Relaxed structures from a DFT study of a Si dangling bond (backed by two Si and one Ge, a centre of the Pb family) near the interface of SiO2 on Si0.75Ge0.25(001) strained to Si

They can include metastable forms and reference structures, such as a clean host or a free molecule. Learned potentials proposed many of the starting structures, and made any amorphous part.

A reaction's end (Ge20H6O69Si113), relaxed in HSE06:
208
Lattice="10.8886 0 0 0 10.8886 0 0.5327 0.1803 30.2467" pbc="T T T"
O 2.827 8.191 0.177
O 8.329 2.713 0.275
Si 4.413 4.13 0.642
Si 1.668 7.097 0.612
Si 3.945 9.314 0.65
Si 1.293 1.27 0.72
Si 7.252 1.567 0.775
Si 7.471 7.38 0.788
Si 9.159 9.112 0.764
Si 9.446 3.781 0.853
Si 2.829 5.422 1.864
Si 2.828 0.027 1.987
Si 8.331 5.523 1.991
Si 0.107 8.2 1.979
Si 5.593 8.202 1.958
Si 5.684 2.771 2.058
Si 8.297 10.853 2.106
Si 0.059 2.605 2.181
Si 4.22 1.401 3.329
Si 1.516 4.066 3.323
Si 4.216 6.778 3.275
Si 7.005 4.146 3.407
Si 9.712 6.805 3.388
Si 1.479 9.544 3.359
Si 6.864 9.549 3.417
Si 9.622 1.279 3.524
Si 2.887 2.757 4.715
Si 2.884 8.17 4.668
Si 8.309 8.186 4.715
Si 8.322 2.755 4.785
Ge 0.155 5.407 4.765
Ge 5.543 5.444 4.753
Ge 0.13 10.818 4.846
Ge 5.517 10.911 4.793
Ge 1.549 6.827 6.139
Si 4.167 9.5 6.15
Ge 1.53 1.39 6.154
Ge 6.943 1.406 6.18
Si 4.201 4.073 6.163
Si 9.675 4.057 6.184
Ge 6.957 6.837 6.151
Si 9.619 9.472 6.197
Si 2.883 5.44 7.547
Si 8.317 5.427 7.524
Si 11.014 8.148 7.535
Si 5.556 8.192 7.533
Si 2.853 10.868 7.538
Si 8.304 10.88 7.549
Si 0.142 2.724 7.56
Si 5.559 2.753 7.552
Si 4.192 1.38 8.871
Si 9.654 1.365 8.911
Si 1.53 4.063 8.9
Si 6.962 4.079 8.899
Si 4.216 6.826 8.911
Si 9.661 6.788 8.884
Si 1.491 9.502 8.891
Si 6.932 9.529 8.899
Si 8.312 8.159 10.227
Si 2.904 2.741 10.28
Si 8.316 2.739 10.282
Ge 5.588 5.438 10.289
Ge 11.016 5.4 10.271
Si 2.859 8.185 10.282
Ge 5.526 10.9 10.262
Ge 11.009 10.854 10.291
Si 9.614 9.472 11.649
Ge 1.557 1.357 11.675
Ge 6.9 1.409 11.679
Si 4.238 4.077 11.707
Si 9.665 4.057 11.697
Ge 1.519 6.778 11.691
Ge 6.985 6.829 11.701
Si 4.176 9.551 11.682
Si 11.041 2.694 13.028
Si 10.96 8.115 13.022
Si 5.559 8.223 13.006
Si 8.207 10.805 12.966
Si 5.578 2.787 13.148
Si 2.934 5.436 13.098
Si 8.348 5.425 13.09
Si 2.87 10.881 13.133
Si 9.593 1.272 14.208
Si 1.54 4.034 14.399
Si 4.256 6.92 14.416
Si 1.469 9.401 14.354
Si 6.882 9.519 14.43
Si 4.269 1.363 14.513
Si 7.01 4.13 14.514
Si 9.644 6.806 14.484
Si 10.861 10.719 15.523
Si 8.43 2.648 15.705
Si 3.097 2.933 15.826
Ge 11.141 5.467 15.783
Ge 5.771 5.739 15.836
Si 8.238 8.186 15.802
Si 2.913 8.274 15.82
Ge 5.574 10.858 15.947
O 0.94 0.947 16.243
Si 10.12 3.707 16.98
Si 7.315 1.156 17.126
Si 4.201 4.577 17.057
Si 1.859 6.616 17.117
Si 9.405 9.732 17.053
Si 3.752 9.944 17.266
Si 0.734 1.993 17.435
O 2.452 2.286 17.471
Ge 6.841 7.236 17.512
H 2.882 1.384 17.629
O 2.989 5.531 17.623
O 8.394 10.904 17.619
O 4.995 3.909 18.307
H 9.68 4.031 18.347
O 6.841 2.023 18.429
O 1.094 7.165 18.442
O 10.031 8.966 18.358
Si 5.219 8.699 18.563
O 11.153 1.228 18.764
Si 6.324 3.407 19.077
O 7.516 4.512 19.093
O 9.548 6.45 19.149
Si 10.624 7.673 19.139
Si 7.968 6.066 19.361
O 5.971 9.877 19.462
O 4.67 7.631 19.713
Si 10.902 1.26 20.364
O 5.849 3.133 20.58
O 11.017 8.156 20.63
O 9.322 1.222 20.75
O 0.685 2.624 20.868
Si 5.639 10.437 20.943
O 4.646 0.821 20.986
O 7.755 6.319 20.963
O 0.682 10.795 20.954
O 3.261 3.004 21.203
Si 4.537 7.72 21.325
Si 4.716 2.371 21.437
O 1.591 4.986 21.636
Si 10.911 9.452 21.585
O 7.023 10.934 21.591
O 3.027 7.295 21.717
Si 1.79 3.369 21.776
O 4.915 9.238 21.768
O 9.333 9.732 21.831
Si 8.58 0.273 21.851
O 5.516 6.716 22.122
Si 6.996 6.139 22.387
Si 2.325 6.104 22.548
O 6.946 4.587 22.863
O 5.196 2.552 22.971
O 0.757 9.178 22.986
O 8.744 0.95 23.299
O 1.538 2.821 23.269
O 3.467 5.286 23.35
O 1.324 6.719 23.648
O 7.677 6.98 23.595
Si 6.182 3.519 23.817
H 1.958 3.244 24.022
Si 0.639 8.085 24.164
O 9.994 7.766 24.462
O 7.196 2.578 24.646
Si 8.076 1.225 24.733
O 5.308 4.35 24.895
Si 3.903 5.132 24.886
Si 8.562 7.242 24.925
O 7.165 10.832 25.167
O 2.718 4.231 25.539
O 1.33 8.645 25.492
O 4.048 6.579 25.569
O 9.298 1.473 25.759
O 8.725 5.85 25.752
O 7.939 8.395 25.887
O 5.425 8.843 25.968
H 2.806 10.615 26.073
Si 6.865 9.579 26.158
O 0.748 2.704 26.401
Si 2.118 9.454 26.647
Si 4.525 7.675 26.66
Si 2.022 3.589 26.847
Si 10.142 2.259 26.879
O 9.352 3.642 27.218
Si 8.966 5.221 27.224
O 3.218 8.413 27.268
O 3.117 2.655 27.573
O 5.302 4.168 27.664
O 6.907 10.203 27.659
O 1.611 4.798 27.823
O 5.373 6.85 27.777
O 1.067 9.975 27.764
O 10.178 6.051 27.938
O 5.354 1.465 28.002
O 10.333 1.204 28.101
O 7.596 5.402 28.053
Si 4.563 2.847 28.26
Si 6.016 5.469 28.337
Si 6.147 0.252 28.738
Si 0.572 5.549 28.799
Si 11.015 10.787 28.797
O 9.922 9.767 29.433
O 1.386 6.737 29.53
H 7.728 7.319 29.601
O 5.111 10.211 29.565
O 7.219 0.954 29.712
O 4.404 3.158 29.842
O 10.905 4.48 29.865
O 5.772 5.382 29.943
H 2.388 2.4 30.007
O 0.972 0.367 30.086
